Relaxed crystal structures

Ag3Si5As6 (I-43m), relaxed in r2SCAN+rVV10:
{"group": "I-43m", "cell": {"a": 10.474}, "sites": [["Ag", "12e", 0.1903, 0, 0], ["Si", "12d", 0.25, 0.5, 0], ["Si", "8c", 0.2907, 0.2907, 0.2907], ["As", "24g", 0.1299, 0.1299, 0.3614]]}

Na4Ag2Se (I-42d), relaxed in r2SCAN+rVV10:
{"group": "I-42d", "cell": {"a": 8.813, "c": 8.849}, "sites": [["Se", "4a", 0, 0, 0], ["Ag", "8d", 0.5978, 0.25, 0.125], ["Na", "16e", 0.0675, 0.8177, 0.2848]]}

NaAg (Fm-3m), relaxed in r2SCAN+rVV10:
{"group": "Fm-3m", "cell": {"a": 5.94}, "sites": [["Na", "4a", 0, 0, 0], ["Ag", "4b", 0.5, 0.5, 0.5]]}

ScAgSi (F-43m), relaxed in r2SCAN:
{"group": "F-43m", "cell": {"a": 6.207}, "sites": [["Sc", "4a", 0, 0, 0], ["Ag", "4b", 0.5, 0.5, 0.5], ["Si", "4c", 0.25, 0.25, 0.25]]}

Mg3Ag2Si2 (I-42d), relaxed in r2SCAN+rVV10:
{"group": "I-42d", "cell": {"a": 6.507, "c": 11.972}, "sites": [["Mg", "4a", 0, 0, 0], ["Mg", "8d", 0.6948, 0.25, 0.125], ["Ag", "8d", 0.2684, 0.25, 0.125], ["Si", "8c", 0, 0, 0.2337]]}

Ba4Ag2SiSe (P4/mmm), relaxed in r2SCAN:
{"group": "P4/mmm", "cell": {"a": 5.708, "c": 8.03}, "sites": [["Si", "1a", 0, 0, 0], ["Se", "1d", 0.5, 0.5, 0.5], ["Ag", "1c", 0.5, 0.5, 0], ["Ag", "1b", 0, 0, 0.5], ["Ba", "4i", 0, 0.5, 0.2472]]}

ScAgSi (F-43m), relaxed in r2SCAN+rVV10:
{"group": "F-43m", "cell": {"a": 6.184}, "sites": [["Sc", "4a", 0, 0, 0], ["Ag", "4b", 0.5, 0.5, 0.5], ["Si", "4c", 0.25, 0.25, 0.25]]}
